Relaxed structures: In0.1875Al0.1875Ga0.625P/AlAs0.0625P0.9375 on In0.0625Ga0.9375P(001)

Each layer is strained to the substrate's lattice, and an alloy is one quasirandom cell.

Bulk In0.1875Al0.1875Ga0.625P, strained in its (001) plane (3 Al, 10 Ga, 3 In and 16 P atoms), relaxed in r2SCAN+rVV10:
32
Lattice="7.7259 0 0 0 7.7259 0 0 0 11.1606" pbc="T T T"
Ga 3.881 3.875 0.674
Ga 7.698 3.879 0.662
Ga 3.89 7.71 0.683
In 7.706 7.716 0.674
P 1.935 3.956 1.976
P 5.777 3.864 2.073
P 2.03 7.63 2.091
P 5.705 0.004 2.182
In 1.964 1.967 3.486
Ga 5.756 1.965 3.495
Al 1.965 5.756 3.48
Ga 5.762 5.764 3.49
P 0.002 5.7 4.794
P 7.629 2.025 4.884
P 3.863 5.78 4.908
P 3.954 1.937 4.995
Ga 3.879 3.878 6.301
Ga 7.701 3.883 6.293
Ga 3.887 7.706 6.313
In 7.717 7.704 6.301
P 1.94 3.864 7.645
P 5.779 3.878 7.675
P 2.031 -0.001 7.761
P 5.709 7.716 7.783
Al 1.963 1.965 9.065
Ga 5.761 1.965 9.072
Al 1.965 5.761 9.062
Ga 5.762 5.765 9.071
P 7.723 2.026 10.375
P 7.716 5.704 10.354
P 3.864 1.942 10.487
P 3.877 5.781 10.466

A superlattice of the two layers (28 Al, 2 As, 15 Ga, 5 In and 46 P atoms), relaxed in r2SCAN:
96
Lattice="7.7259 0 0 0 7.7259 0 0 0 33.2051" pbc="T T T"
Ga 3.895 3.881 0.667
Ga 7.69 3.884 0.696
Ga 3.893 7.707 0.694
In 7.706 7.712 0.688
P 1.948 3.962 1.976
P 5.771 3.866 2.095
P 2.033 7.626 2.098
P 5.706 0.003 2.195
In 1.968 1.97 3.485
Ga 5.754 1.963 3.509
Al 1.97 5.756 3.486
Ga 5.76 5.767 3.507
P 0.007 5.7 4.8
P 7.634 2.024 4.887
P 3.862 5.782 4.918
P 3.951 1.936 5.003
Ga 3.881 3.878 6.305
Ga 7.704 3.882 6.295
Ga 3.888 7.706 6.322
In 7.722 7.704 6.308
P 1.942 3.865 7.646
P 5.78 3.878 7.676
P 2.035 0 7.769
P 5.711 7.716 7.788
Al 1.966 1.969 9.065
Ga 5.759 1.969 9.073
Al 1.967 5.759 9.063
Ga 5.761 5.761 9.074
P 7.719 5.704 10.348
P 0 2.028 10.368
P 3.862 1.952 10.49
P 3.874 5.773 10.471
Ga 7.704 3.88 11.812
Ga 3.888 7.712 11.831
In 7.708 7.718 11.824
Ga 3.875 3.876 11.858
P 5.798 3.863 13.228
P 1.916 3.953 13.157
P 2.031 7.631 13.239
P 5.704 0.005 13.322
Ga 5.772 1.961 14.64
Al 1.943 5.773 14.641
Ga 5.774 5.768 14.632
In 1.941 1.951 14.659
P 3.866 5.76 16.027
P 7.714 5.783 15.993
P 7.614 1.94 16.09
P 3.965 1.957 16.125
Al 7.699 3.883 17.42
Al 3.923 7.701 17.385
Al 7.658 7.703 17.379
Al 3.884 3.882 17.459
P 1.919 3.866 18.78
P 5.802 3.883 18.827
As 1.926 7.722 18.763
P 5.793 7.702 18.814
Al 5.795 1.929 20.16
Al 1.926 1.967 20.18
Al 1.926 5.757 20.188
Al 5.795 5.794 20.199
P 3.865 1.936 21.534
P 7.72 1.935 21.538
P 0.002 5.789 21.555
P 3.857 5.788 21.55
Al 0.003 0.003 22.903
Al 3.858 0.003 22.902
Al 3.863 3.859 22.91
Al 7.722 3.858 22.911
P 1.929 0.001 24.269
P 5.795 0 24.263
P 1.93 3.86 24.274
P 5.793 3.862 24.268
Al 1.928 1.928 25.634
Al 5.797 1.934 25.626
Al 1.928 5.797 25.635
Al 5.797 5.791 25.626
P 3.867 1.929 26.983
P 7.722 1.938 26.997
P 3.867 5.796 26.988
P 7.721 5.788 27.002
Al 3.899 0.003 28.348
Al 3.863 3.86 28.342
Al 7.69 0.003 28.35
Al 0.003 3.86 28.379
P 1.955 3.86 29.73
P 5.775 3.853 29.714
As 1.932 0.004 29.771
P 5.794 0.011 29.75
Al 5.779 1.95 31.115
Al 5.781 5.777 31.074
Al 1.952 1.991 31.165
Al 1.952 5.737 31.152
P 7.699 5.694 32.417
P 3.881 1.93 32.536
P 7.714 2.037 32.457
P 3.899 5.796 32.496
